Relaxed crystal structures

La2AsI2 (P-3m1), relaxed in r2SCAN+D4:
{"group": "P-3m1", "cell": {"a": 4.401, "c": 11.02}, "sites": [["As", "1a", 0, 0, 0], ["La", "2d", "1/3", "2/3", 0.1505], ["I", "2d", "2/3", "1/3", 0.3406]]}

ThAsI (R-3m), relaxed in r2SCAN+D4:
{"group": "R-3m", "cell": {"a": 4.791, "c": 32.924}, "sites": [["Th", "6c", 0, 0, 0.3883], ["As", "6c", 0, 0, 0.2999], ["I", "6c", 0, 0, 0.1164]]}

ThIBr (R3m), relaxed in r2SCAN+D4:
{"group": "R3m", "cell": {"a": 3.941, "c": 22.967}, "sites": [["Th", "3a", 0, 0, 0], ["I", "3a", 0, 0, 0.7647], ["Br", "3a", 0, 0, 0.578]]}

ZrIBr (Pmma), relaxed in r2SCAN+D4:
{"group": "Pmma", "cell": {"a": 14.663, "b": 3.695, "c": 6.343}, "sites": [["Zr", "2e", 0.25, 0, 0.8595], ["Zr", "2f", 0.25, 0.5, 0.3687], ["I", "4i", 0.1141, 0, 0.1977], ["Br", "4j", 0.129, 0.5, 0.6988]]}

Hf2I3Br3 (Pmmn), relaxed in r2SCAN+D4:
{"group": "Pmmn", "origin": 2, "cell": {"a": 12.372, "b": 6.36, "c": 7.268}, "sites": [["Hf", "4e", 0.25, 0.483, 0.2339], ["Br", "2a", 0.25, 0.25, 0.538], ["Br", "4f", 0.4045, 0.25, 0.0827], ["I", "2b", 0.25, 0.75, 0.9088], ["I", "4f", 0.5844, 0.25, 0.6042]]}

ZrI2Br (C2/m), relaxed in r2SCAN:
{"group": "C2/m", "cell": {"a": 7.177, "b": 11.737, "c": 7.474, "beta": 107.66}, "sites": [["Zr", "4g", 0, 0.1346, 0], ["Br", "4i", 0.236, 0, 0.2524], ["I", "8j", 0.2505, 0.3269, 0.2326]]}

Zr2I3Br3 (P-62m), relaxed in r2SCAN:
{"group": "P-62m", "cell": {"a": 7.424, "c": 6.485}, "sites": [["Zr", "2e", 0, 0, 0.2307], ["Br", "3f", 0.3, 0, 0], ["I", "3g", 0.6805, 0, 0.5]]}

Zr2I3Br3 (P-62m), relaxed in r2SCAN+D4:
{"group": "P-62m", "cell": {"a": 7.248, "c": 6.459}, "sites": [["Zr", "2e", 0, 0, 0.2313], ["Br", "3f", 0.3075, 0, 0], ["I", "3g", 0.6731, 0, 0.5]]}
